Relaxed structures: Fm-3m Ir(100) on I4/mmm NbGa3(001)

2 cells of Ir(100) on 1 of NbGa3(001), with [010] along [100]; the film is strained by −1.4% and −1.4% in the plane and +1.1% along its normal. The learned potential PET-MAD placed the film on the substrate, for up to three pairs of terminations. DFT then relaxed up to 6 Å on each side of the interface, with the rest of the substrate held and the rest of the film rigid, and the same atoms of each slab alone.

The interface (Ga9Ir14Nb3), relaxed in r2SCAN+rVV10:
26
Lattice="3.7789 0 0 0 3.7789 0 0 0 38.4" pbc="T T F"
Ga 1.885 0.005 6.878
Ga 0.001 1.897 6.891
Ga 1.895 1.889 9.05
Nb 0.003 3.777 9.212
Ga 1.891 0.002 11.311
Ga 0.003 1.89 11.311
Nb 1.893 1.889 13.524
Ga 0.003 3.778 13.484
Ga 1.893 0 15.689
Ga 0.003 1.889 15.689
Nb 0.003 0 17.89
Ga 1.893 1.889 18.191
Ir 0.004 1.889 20.037
Ir 1.893 3.779 20.037
Ir 1.893 1.889 21.945
Ir 0.004 3.779 21.997
Ir 0.004 1.889 23.896
Ir 1.893 3.779 23.896
Ir 1.893 1.889 25.839
Ir 0.004 3.779 25.839
Ir 0.004 1.888 27.788
Ir 1.893 3.777 27.788
Ir 1.895 1.887 29.731
Ir 0.006 3.777 29.731
Ir 0.008 1.887 31.585
Ir 1.898 3.776 31.585

The strained slab of Fm-3m Ir(100) alone (Ir14), relaxed in r2SCAN+rVV10:
14
Lattice="3.7789 0 0 0 3.7789 0 0 0 25.6" pbc="T T F"
Ir 1.894 0.001 7.066
Ir 0.005 1.89 7.066
Ir 0.005 0.001 8.905
Ir 1.894 1.89 8.905
Ir 1.894 0.001 10.887
Ir 0.005 1.89 10.887
Ir 0.005 0.001 12.799
Ir 1.894 1.89 12.799
Ir 1.894 0 14.748
Ir 0.005 1.889 14.748
Ir 1.896 1.888 16.692
Ir 0.007 3.778 16.692
Ir 0.009 1.888 18.545
Ir 1.899 3.777 18.545

The interface (Ga9Ir14Nb3), relaxed in r2SCAN+rVV10:
26
Lattice="3.7789 0 0 0 3.7789 0 0 0 38.4" pbc="T T F"
Ga 0.009 3.773 6.899
Nb 1.894 1.888 7.374
Ga 0.004 1.89 9.408
Ga 1.894 3.778 9.408
Ga 1.893 1.888 11.524
Nb 0.002 3.778 11.662
Ga 1.892 0 13.779
Ga 0.003 1.89 13.779
Ga 0.004 0.001 15.9
Nb 1.893 1.89 16.006
Ga 1.894 0.002 18.161
Ga 0.005 1.892 18.161
Ir 0.005 0.003 19.894
Ir 1.895 1.892 20.177
Ir 1.895 0.003 22.019
Ir 0.005 1.892 22.019
Ir 0.006 0.003 23.943
Ir 1.895 1.892 23.939
Ir 1.895 0.003 25.875
Ir 0.006 1.892 25.875
Ir 0.006 0.002 27.824
Ir 1.895 1.891 27.824
Ir 1.897 0.001 29.767
Ir 0.008 1.89 29.767
Ir 0.01 0.001 31.621
Ir 1.9 1.89 31.621
